Relaxed structures from a DFT study of Ti on Ga's site in GaAl7N8 (Cm)

They can include metastable forms and reference structures, such as a clean host or a free molecule. Learned potentials proposed many of the starting structures, and made any amorphous part.

A periodic cell (Al28Ga3N32Ti, charge +1), relaxed in HSE06:
64
Lattice="-5.0094 -6.2314 -5.3961 5.0094 -6.2314 5.3961 -5.0098 -6.2314 5.3975" pbc="T T T"
Al -5.011 -7.793 -2.67
N -4.382 -9.348 -1.838
Al -2.486 -9.345 -1.804
N -4.414 -6.23 -1.806
Al -2.506 -6.23 -1.805
Al -2.486 -3.115 -1.804
N -6.928 -12.461 0.002
N -6.964 -9.346 -0.002
Ga -5.009 -9.346 -0.005
N -1.9 -9.344 0
Al -5.003 -6.23 0
N -1.952 -6.23 -0.005
N -1.9 -3.116 0.001
Al -7.482 -10.896 0.909
N -4.389 -10.936 0.915
Al -2.501 -10.88 0.915
N 0.603 -10.888 0.907
N -4.395 -7.758 0.916
Al -2.5 -7.785 0.902
N 0.615 -7.816 0.921
Al -2.5 -4.674 0.902
N 0.615 -4.643 0.921
N 0.603 -1.571 0.907
N -6.908 -14.016 2.697
Al -5.001 -14.011 2.699
N -1.895 -14.024 2.701
N -6.908 -10.906 2.697
Al -5.001 -10.911 2.699
N -1.895 -10.899 2.701
Al -0.002 -10.897 2.726
Al -5.012 -7.809 2.682
N -1.899 -7.79 2.7
Al 0.007 -7.789 2.7
N -1.899 -4.67 2.7
Al 0.006 -4.671 2.7
N -4.416 -15.575 3.593
Al -2.51 -15.579 3.592
N -4.384 -12.461 3.559
Al -2.488 -12.461 3.599
N -4.416 -9.347 3.593
Al -2.51 -9.344 3.592
N 0.627 -9.343 3.558
N -4.394 -6.229 3.576
Al -2.459 -6.23 3.583
N 0.601 -6.23 3.6
Al 2.499 -6.23 3.568
Al -5.01 -15.548 5.385
Ga -5.013 -12.461 5.393
N -1.899 -12.461 5.397
Al -5.01 -9.374 5.384
N -1.955 -9.345 5.395
Ga 0 -9.345 5.391
Ti -4.973 -6.23 5.393
Al 0.006 -6.23 5.396
N 3.123 -6.23 5.394
Al -2.5 -14.013 6.297
Al -2.5 -10.909 6.297
N 0.614 -10.933 6.312
Al -2.473 -7.794 6.305
N 0.62 -7.755 6.311
Al 2.509 -7.81 6.311
N -1.896 -14.016 8.096
N -1.896 -10.907 8.096
Al -0.003 -10.882 8.078

A periodic cell (Al28Ga3N32Ti, net moment 1 μB), relaxed in HSE06:
64
Lattice="-5.0094 -6.2314 -5.3961 5.0094 -6.2314 5.3961 -5.0098 -6.2314 5.3975" pbc="T T T"
Al -5.008 -7.805 -2.687
N -4.382 -9.354 -1.833
Al -2.485 -9.349 -1.802
N -4.418 -6.23 -1.81
Al -2.512 -6.23 -1.809
Al -2.485 -3.11 -1.802
Ti -9.916 -12.461 0.035
N -6.948 -12.461 0.001
N -1.955 -12.46 0.011
N -6.961 -9.342 -0.005
Ga -5.011 -9.349 -0.005
N -1.909 -9.344 0
Al -0.005 -9.319 -0.003
Al -5.004 -6.23 -0.001
N -1.962 -6.23 -0.005
Ga -0.009 -6.23 -0.008
N -1.91 -3.115 0
Al -0.005 -3.14 -0.003
Al -7.496 -10.885 0.919
N -4.402 -10.933 0.922
Al -2.499 -10.907 0.907
N 0.628 -10.804 0.938
N -4.395 -7.763 0.905
Al -2.502 -7.793 0.903
N 0.617 -7.804 0.91
Al -2.502 -4.666 0.903
N 0.617 -4.656 0.91
N 0.629 -1.655 0.938
N -6.902 -14.016 2.707
Al -5.002 -14.02 2.702
N -1.898 -14.027 2.706
N -6.902 -10.906 2.707
Al -5.002 -10.903 2.702
N -1.898 -10.895 2.706
Al 0.002 -10.886 2.709
Al -5.007 -7.781 2.684
N -1.887 -7.798 2.694
Al 0.012 -7.787 2.692
N -1.887 -4.662 2.694
Al 0.012 -4.672 2.692
N -4.354 -6.23 3.494
N -4.417 -15.581 3.594
Al -2.512 -15.58 3.59
N -4.382 -12.462 3.556
Al -2.482 -12.461 3.595
N -4.418 -9.342 3.594
Al -2.513 -9.342 3.59
N 0.627 -9.337 3.564
Al -2.474 -6.23 3.564
N 0.59 -6.23 3.591
Al 2.51 -6.229 3.608
N -1.9 -12.461 5.396
N -1.952 -9.349 5.391
Ga -0.001 -9.342 5.391
Al 0.006 -6.23 5.394
Al -2.498 -14.011 6.298
Al -2.498 -10.911 6.298
N 0.614 -10.928 6.301
Al -2.486 -7.806 6.315
N 0.608 -7.758 6.319
Al 2.511 -7.783 6.303
N -1.9 -14.014 8.095
N -1.9 -10.908 8.095
Al 0.002 -10.91 8.08

A periodic cell (Al28Ga3N32Ti, charge -1, net moment 2 μB), relaxed in HSE06:
64
Lattice="-5.0094 -6.2314 -5.3961 5.0094 -6.2314 5.3961 -5.0098 -6.2314 5.3975" pbc="T T T"
Al -5.011 -7.818 -2.683
N -4.38 -9.369 -1.817
Al -2.487 -9.348 -1.798
N -4.425 -6.229 -1.809
Al -2.52 -6.23 -1.808
Al -2.49 -3.111 -1.798
Al -5.012 -12.459 0.002
Ga -5.012 -9.363 -0.003
N -6.956 -9.338 -0.009
N -1.909 -9.345 0.001
Al -0.004 -9.329 0.017
Al -5.002 -6.231 -0.004
N -1.97 -6.227 -0.001
Ga -0.017 -6.231 -0.008
N -1.908 -3.114 0
Al -0.003 -3.131 0.016
Al -7.518 -10.874 0.929
N -4.405 -10.935 0.935
Al -2.484 -10.927 0.89
N -4.396 -7.775 0.888
Al -2.505 -7.798 0.899
N 0.617 -7.791 0.905
Al -2.507 -4.658 0.9
N 0.617 -4.669 0.904
N 0.654 -10.726 1.008
N 0.654 -1.734 1.007
N -6.893 -14.013 2.719
Al -4.999 -14.024 2.711
N -1.905 -14.025 2.707
N -6.895 -10.909 2.72
Al -5.001 -10.9 2.71
N -1.908 -10.898 2.707
Al -0.004 -10.872 2.713
Al -5.016 -7.783 2.666
N -1.884 -7.805 2.688
Al 0.013 -7.788 2.688
N -1.881 -4.654 2.688
Al 0.015 -4.673 2.688
N -4.338 -6.23 3.372
Al -2.487 -6.229 3.548
N -4.418 -15.588 3.601
Al -2.513 -15.581 3.59
N -4.382 -12.461 3.56
Al -2.482 -12.462 3.595
N -4.42 -9.334 3.6
Al -2.515 -9.342 3.591
N 0.626 -9.322 3.581
N 0.579 -6.231 3.59
Al 2.509 -6.229 3.617
N -1.898 -12.461 5.396
N -1.948 -9.352 5.387
Ga -0.003 -9.328 5.395
Ti -4.785 -6.229 5.388
N -1.963 -6.23 5.396
N 3.017 -6.231 5.391
Al -2.502 -14.014 6.296
Al -2.503 -10.909 6.297
N 0.612 -10.918 6.284
Al -2.508 -7.817 6.326
N 0.603 -7.753 6.33
Al 2.524 -7.765 6.287
N -1.909 -14.019 8.09
N -1.907 -10.903 8.089
Al -0.005 -10.907 8.063

A periodic cell (Al28Ga3N32Ti, charge -3, net moment 4 μB), relaxed in HSE06:
64
Lattice="-5.0094 -6.2314 -5.3961 5.0094 -6.2314 5.3961 -5.0098 -6.2314 5.3975" pbc="T T T"
Al -4.972 -7.787 -2.688
Al -7.498 -9.349 -1.818
N -4.377 -9.348 -1.807
Al -2.489 -9.349 -1.798
Al -2.513 -6.23 -1.784
Al -2.489 -3.11 -1.798
N -4.413 -6.23 -1.75
N -6.829 -12.461 0.003
N -2.33 -12.461 0.047
N -6.956 -9.354 -0.023
Ga -5.019 -9.33 0.018
N -1.944 -9.315 0.012
N -1.972 -6.23 0.019
Ga -0.014 -6.23 -0.005
N -1.945 -3.144 0.012
Al -7.484 -10.921 0.915
Al -2.522 -10.88 0.904
N -4.426 -7.763 0.946
Al -2.531 -7.784 0.934
N 0.588 -7.846 0.858
Al -2.531 -4.676 0.933
N 0.588 -4.614 0.858
N -4.43 -10.893 0.951
N 0.707 -10.827 1.023
N 0.707 -1.633 1.023
N -6.887 -14.006 2.737
Al -5 -14.022 2.717
N -1.873 -14.019 2.7
N -6.887 -10.917 2.737
Al -5 -10.9 2.717
N -1.872 -10.904 2.7
Al 0.037 -10.904 2.708
N -1.829 -7.823 2.683
Al 0.05 -7.81 2.66
N -1.829 -4.637 2.683
Al 0.05 -4.65 2.66
Al -5.027 -7.756 2.814
N -4.154 -6.23 3.338
N 0.593 -6.23 3.528
N -4.369 -15.543 3.577
N -4.371 -12.461 3.554
Al -2.474 -12.461 3.579
N -4.369 -9.379 3.578
Al -2.489 -9.341 3.578
N 0.632 -9.343 3.589
Al -2.368 -6.23 3.573
Al 2.551 -6.23 3.6
Al -5.029 -15.722 5.362
N -1.921 -12.461 5.388
Al -0.008 -12.461 5.447
Ga -0.01 -9.361 5.414
N -1.947 -9.336 5.373
Al -5.029 -9.201 5.362
Al 0.145 -6.23 5.388
Al -2.538 -14.04 6.263
Al -2.538 -10.882 6.263
N 0.583 -10.928 6.342
Al -2.475 -7.769 6.311
N 0.58 -7.798 6.347
Al 2.488 -7.811 6.3
N -1.954 -14.046 8.035
N -1.954 -10.876 8.035
Al -0.018 -10.935 8.21
Ti -0.169 -12.461 10.591

A periodic cell (Al28Ga3N32Ti, charge -2, net moment 3 μB), relaxed in HSE06:
64
Lattice="-5.0094 -6.2314 -5.3961 5.0094 -6.2314 5.3961 -5.0098 -6.2314 5.3975" pbc="T T T"
Al -4.986 -7.787 -2.697
Al -7.504 -9.351 -1.809
Al -2.49 -9.35 -1.797
N -4.378 -9.346 -1.815
N -4.415 -6.23 -1.769
Al -2.516 -6.23 -1.791
Al -2.49 -3.109 -1.797
N -6.88 -12.461 0.004
N -6.962 -9.353 -0.01
Ga -5.019 -9.34 0.009
N -1.931 -9.334 0.011
Al -5.009 -6.23 0.032
N -1.97 -6.23 0.012
Ga -0.013 -6.23 -0.006
N -1.931 -3.125 0.01
N -2.159 -12.461 0.068
Al -7.511 -10.911 0.919
N -4.421 -10.915 0.939
Al -2.522 -10.888 0.922
N -4.415 -7.768 0.934
Al -2.517 -7.791 0.923
N 0.599 -7.829 0.877
Al -2.517 -4.669 0.922
N 0.599 -4.631 0.877
N 0.663 -10.825 0.988
N 0.663 -1.634 0.988
N -6.897 -14.01 2.727
Al -5.004 -14.018 2.711
N -1.885 -14.024 2.712
N -6.897 -10.912 2.727
Al -5.004 -10.904 2.712
N -1.885 -10.898 2.712
Al 0.023 -10.905 2.699
N -1.838 -7.818 2.685
Al 0.048 -7.804 2.674
Al 0.047 -4.655 2.674
N -1.838 -4.642 2.685
Al -5.024 -7.775 2.764
N -4.18 -6.23 3.363
N -4.385 -15.551 3.582
N -4.377 -12.461 3.556
Al -2.477 -12.461 3.589
N -4.386 -9.372 3.582
Al -2.495 -9.34 3.588
N 0.631 -9.345 3.582
Al -2.369 -6.23 3.563
N 0.594 -6.23 3.568
Al 2.548 -6.23 3.625
Al -5.021 -15.661 5.378
N -1.911 -12.461 5.395
Ga -0.01 -9.351 5.405
Al -5.021 -9.262 5.378
N -1.952 -9.338 5.386
Al 0.063 -6.23 5.396
Al -2.525 -14.028 6.277
Al -2.525 -10.894 6.278
N 0.594 -10.924 6.33
Al -2.501 -7.78 6.316
N 0.589 -7.776 6.335
Al 2.487 -7.802 6.318
N -1.939 -14.032 8.058
N -1.939 -10.89 8.058
Al -0.015 -10.916 8.16
Ti -0.075 -12.461 10.536

A periodic cell (Al28Ga3N32Ti, charge +1), relaxed in DD-RSH-CAM:
64
Lattice="-5.0094 -6.2314 -5.3961 5.0094 -6.2314 5.3961 -5.0098 -6.2314 5.3975" pbc="T T T"
Al -5.011 -7.793 -2.67
N -4.381 -9.347 -1.841
Al -2.485 -9.344 -1.805
N -4.414 -6.23 -1.805
Al -2.507 -6.23 -1.805
Al -2.485 -3.115 -1.805
N -6.927 -12.461 0.002
Al -5.002 -12.461 0.001
N -6.966 -9.347 -0.001
Ga -5.008 -9.346 -0.005
N -1.901 -9.343 0
Al -5.003 -6.23 0.002
N -1.953 -6.23 -0.005
N -1.901 -3.116 0.001
Al -7.483 -10.897 0.908
N -4.388 -10.937 0.915
Al -2.501 -10.88 0.916
N 0.601 -10.892 0.905
N -4.395 -7.756 0.919
Al -2.5 -7.784 0.902
N 0.615 -7.819 0.923
Al -2.5 -4.676 0.902
N 0.615 -4.641 0.922
N 0.601 -1.568 0.905
N -6.908 -14.016 2.696
Al -5.001 -14.01 2.698
N -1.895 -14.024 2.701
N -6.908 -10.907 2.696
Al -5.001 -10.912 2.698
N -1.895 -10.898 2.701
Al -0.002 -10.897 2.726
Al -5.012 -7.808 2.682
N -1.899 -7.789 2.7
Al 0.007 -7.79 2.7
N -1.899 -4.67 2.7
Al 0.007 -4.67 2.7
N -4.416 -15.575 3.592
Al -2.511 -15.579 3.593
N -4.383 -12.461 3.557
Al -2.488 -12.461 3.598
N -4.416 -9.348 3.592
Al -2.511 -9.343 3.593
N 0.628 -9.344 3.555
N -4.395 -6.229 3.58
Al -2.459 -6.23 3.584
N 0.602 -6.23 3.599
Al 2.499 -6.23 3.568
Al -5.01 -15.549 5.385
Ga -5.011 -12.461 5.393
N -1.901 -12.461 5.398
Al -5.01 -9.373 5.385
N -1.956 -9.344 5.395
Ga 0.002 -9.345 5.391
Ti -4.975 -6.23 5.393
N 3.126 -6.229 5.395
Al -2.501 -14.014 6.297
Al -2.501 -10.908 6.297
N 0.615 -10.935 6.314
Al -2.473 -7.794 6.304
N 0.622 -7.754 6.311
Al 2.509 -7.81 6.312
N -1.896 -14.016 8.095
N -1.896 -10.907 8.095
Al -0.003 -10.882 8.078

A periodic cell (Al28Ga3N32Ti, net moment 1 μB), relaxed in DD-RSH-CAM:
64
Lattice="-5.0094 -6.2314 -5.3961 5.0094 -6.2314 5.3961 -5.0098 -6.2314 5.3975" pbc="T T T"
Al -5.006 -7.807 -2.688
N -4.38 -9.355 -1.834
Al -2.484 -9.349 -1.802
N -4.417 -6.23 -1.81
Al -2.512 -6.23 -1.809
Al -2.484 -3.11 -1.803
Ti -9.927 -12.461 0.032
N -6.954 -12.461 0.001
N -1.964 -12.461 0.009
N -6.961 -9.341 -0.006
Ga -5.008 -9.349 -0.005
N -1.909 -9.344 0
Al -0.003 -9.321 0
Al -5.004 -6.23 -0.001
N -1.963 -6.23 -0.005
Ga -0.007 -6.23 -0.007
N -1.91 -3.115 -0.001
Al -0.004 -3.138 0
Al -7.497 -10.881 0.92
N -4.403 -10.935 0.924
Al -2.502 -10.906 0.907
N 0.629 -10.806 0.939
N -4.393 -7.761 0.906
Al -2.502 -7.792 0.902
N 0.619 -7.806 0.911
Al -2.502 -4.667 0.902
N 0.618 -4.653 0.911
N 0.629 -1.654 0.939
N -6.901 -14.016 2.708
Al -5.001 -14.02 2.703
N -1.897 -14.026 2.704
N -6.901 -10.906 2.708
Al -5.001 -10.903 2.703
N -1.897 -10.896 2.705
Al 0.004 -10.884 2.708
Al -5.005 -7.781 2.683
N -1.886 -7.799 2.694
Al 0.012 -7.789 2.691
N -1.887 -4.661 2.694
Al 0.012 -4.671 2.692
N -4.353 -6.23 3.493
N -4.416 -15.581 3.595
Al -2.511 -15.579 3.589
N -4.38 -12.462 3.554
Al -2.481 -12.461 3.595
N -4.417 -9.342 3.596
Al -2.511 -9.343 3.59
N 0.629 -9.336 3.562
Al -2.475 -6.23 3.561
N 0.586 -6.23 3.592
Al 2.504 -6.23 3.605
N -1.901 -12.461 5.396
N -1.952 -9.35 5.391
Ga 0.001 -9.342 5.391
Al 0.002 -6.23 5.396
Al -2.498 -14.012 6.298
Al -2.498 -10.91 6.299
N 0.616 -10.93 6.301
Al -2.488 -7.809 6.316
N 0.606 -7.756 6.32
Al 2.507 -7.784 6.303
N -1.898 -14.013 8.095
N -1.898 -10.909 8.095
Al 0.004 -10.911 8.079

A periodic cell (Al28Ga3N32Ti, charge -1, net moment 2 μB), relaxed in DD-RSH-CAM:
64
Lattice="-5.0094 -6.2314 -5.3961 5.0094 -6.2314 5.3961 -5.0098 -6.2314 5.3975" pbc="T T T"
Al -5.003 -7.821 -2.685
N -4.376 -9.37 -1.816
Al -2.483 -9.353 -1.797
N -4.42 -6.231 -1.809
Al -2.516 -6.229 -1.809
Al -2.482 -3.106 -1.797
N -6.969 -12.461 0.002
Al -5.007 -12.462 0.005
Ga -5.012 -9.36 -0.005
N -6.957 -9.337 -0.009
N -1.902 -9.345 0.004
Al 0.01 -9.33 0.02
Al -4.996 -6.229 -0.006
N -1.966 -6.23 -0.003
Ga -0.01 -6.23 -0.009
N -1.902 -3.114 0.004
Al 0.009 -3.13 0.021
Al -7.519 -10.873 0.927
N -4.414 -10.933 0.935
Al -2.497 -10.922 0.896
N -4.396 -7.774 0.886
Al -2.507 -7.797 0.9
N 0.616 -7.789 0.911
Al -2.506 -4.663 0.9
N 0.616 -4.67 0.911
N 0.662 -10.721 1.012
N 0.662 -1.738 1.012
N -6.895 -14.017 2.72
Al -5.002 -14.018 2.709
N -1.903 -14.028 2.707
N -6.894 -10.905 2.719
Al -5.001 -10.904 2.709
N -1.901 -10.894 2.707
Al 0.007 -10.87 2.712
Al -5.002 -7.779 2.666
N -1.881 -7.804 2.687
Al 0.014 -7.789 2.692
N -1.882 -4.655 2.687
Al 0.013 -4.67 2.691
N -4.331 -6.23 3.369
N -4.419 -15.583 3.596
Al -2.514 -15.583 3.592
N -4.376 -12.461 3.558
Al -2.477 -12.461 3.591
N -4.419 -9.339 3.597
Al -2.514 -9.339 3.592
N 0.634 -9.321 3.58
Al -2.49 -6.23 3.55
N 0.573 -6.229 3.587
Al 2.499 -6.23 3.611
N -1.895 -12.461 5.395
N -1.948 -9.354 5.387
Ga -0.003 -9.331 5.391
Ti -4.865 -6.23 5.389
N 2.965 -6.229 5.391
Al -2.504 -14.013 6.294
Al -2.504 -10.909 6.294
N 0.614 -10.917 6.282
Al -2.51 -7.818 6.323
N 0.596 -7.759 6.332
Al 2.512 -7.768 6.291
N -1.901 -14.016 8.086
N -1.902 -10.906 8.086
Al 0.006 -10.912 8.062

A periodic cell (Al28Ga3N32Ti, charge -2, net moment 3 μB), relaxed in DD-RSH-CAM:
64
Lattice="-5.0094 -6.2314 -5.3961 5.0094 -6.2314 5.3961 -5.0098 -6.2314 5.3975" pbc="T T T"
Al -4.984 -7.788 -2.698
Al -7.506 -9.348 -1.808
N -4.378 -9.348 -1.816
Al -2.49 -9.35 -1.796
N -4.417 -6.23 -1.767
Al -2.518 -6.23 -1.788
Al -2.49 -3.11 -1.796
N -6.875 -12.461 0.006
N -6.96 -9.353 -0.011
Ga -5.016 -9.339 0.009
N -1.932 -9.334 0.012
Al -5.008 -6.23 0.038
N -1.969 -6.23 0.013
Ga -0.01 -6.23 -0.007
N -1.932 -3.125 0.012
N -2.156 -12.461 0.059
Al -7.511 -10.91 0.92
N -4.421 -10.916 0.938
Al -2.523 -10.894 0.919
N -4.416 -7.768 0.937
Al -2.519 -7.79 0.922
N 0.598 -7.831 0.877
Al -2.519 -4.67 0.922
N 0.598 -4.629 0.877
N 0.667 -10.821 0.992
N 0.667 -1.639 0.992
N -6.894 -14.009 2.727
Al -5.001 -14.017 2.709
N -1.884 -14.024 2.71
N -6.894 -10.914 2.727
Al -5.001 -10.905 2.709
N -1.884 -10.898 2.71
Al 0.026 -10.903 2.698
N -1.841 -7.817 2.686
Al 0.043 -7.807 2.671
Al 0.043 -4.653 2.671
N -1.841 -4.642 2.686
Al -5.022 -7.77 2.769
N -4.182 -6.23 3.365
N -4.387 -15.55 3.579
N -4.377 -12.461 3.554
Al -2.478 -12.461 3.586
N -4.387 -9.373 3.579
Al -2.497 -9.342 3.588
N 0.631 -9.343 3.58
Al -2.377 -6.23 3.564
N 0.589 -6.23 3.562
Al 2.539 -6.23 3.622
Al -5.019 -15.664 5.378
N -1.912 -12.461 5.392
Ga -0.007 -9.352 5.405
Al -5.019 -9.259 5.378
N -1.951 -9.338 5.386
Al 0.066 -6.23 5.394
Al -2.526 -14.029 6.276
Al -2.526 -10.893 6.276
N 0.594 -10.923 6.333
Al -2.501 -7.781 6.316
N 0.589 -7.775 6.335
Al 2.487 -7.797 6.315
N -1.94 -14.031 8.058
N -1.94 -10.891 8.058
Al -0.013 -10.921 8.165
Ti -0.069 -12.461 10.551

A periodic cell (Al28Ga3N32Ti, charge -3, net moment 4 μB), relaxed in DD-RSH-CAM:
64
Lattice="-5.0094 -6.2314 -5.3961 5.0094 -6.2314 5.3961 -5.0098 -6.2314 5.3975" pbc="T T T"
Al -4.971 -7.789 -2.689
Al -2.491 -9.35 -1.796
Al -7.499 -9.349 -1.816
N -4.379 -9.35 -1.809
Al -2.516 -6.23 -1.78
Al -2.491 -3.109 -1.796
N -4.415 -6.23 -1.749
N -6.829 -12.461 0.006
N -2.315 -12.461 0.047
N -6.956 -9.354 -0.023
Ga -5.017 -9.331 0.017
N -1.948 -9.318 0.016
N -1.971 -6.23 0.02
Ga -0.012 -6.23 -0.007
N -1.948 -3.141 0.016
Al -7.487 -10.919 0.916
Al -2.525 -10.886 0.906
N -4.426 -7.766 0.945
Al -2.532 -7.783 0.934
N 0.588 -7.845 0.859
Al -2.532 -4.677 0.934
N 0.588 -4.614 0.858
N -4.43 -10.895 0.95
N 0.708 -10.819 1.026
N 0.708 -1.64 1.026
N -6.886 -14.005 2.738
Al -4.998 -14.021 2.714
N -1.872 -14.021 2.701
N -6.886 -10.917 2.738
Al -4.998 -10.902 2.714
N -1.872 -10.902 2.701
Al 0.038 -10.902 2.707
N -1.831 -7.821 2.685
Al 0.048 -7.811 2.657
N -1.831 -4.638 2.685
Al 0.048 -4.649 2.657
Al -5.027 -7.755 2.814
N -4.155 -6.23 3.329
N 0.59 -6.23 3.527
N -4.369 -15.54 3.573
N -4.373 -12.461 3.551
Al -2.475 -12.461 3.575
N -4.369 -9.383 3.573
Al -2.49 -9.342 3.58
N 0.631 -9.341 3.587
Al -2.376 -6.23 3.575
Al 2.548 -6.23 3.602
Al -5.028 -15.722 5.361
N -1.92 -12.461 5.383
Ga -0.008 -9.36 5.413
N -1.946 -9.337 5.374
Al -5.028 -9.2 5.361
Al 0.146 -6.23 5.388
Al -0.005 -12.461 5.451
Al -2.539 -14.04 6.261
Al -2.539 -10.883 6.261
N 0.583 -10.925 6.341
Al -2.478 -7.772 6.312
N 0.58 -7.796 6.346
Al 2.485 -7.805 6.302
N -1.957 -14.045 8.034
N -1.957 -10.877 8.034
Al -0.018 -10.936 8.21
Ti -0.143 -12.461 10.598
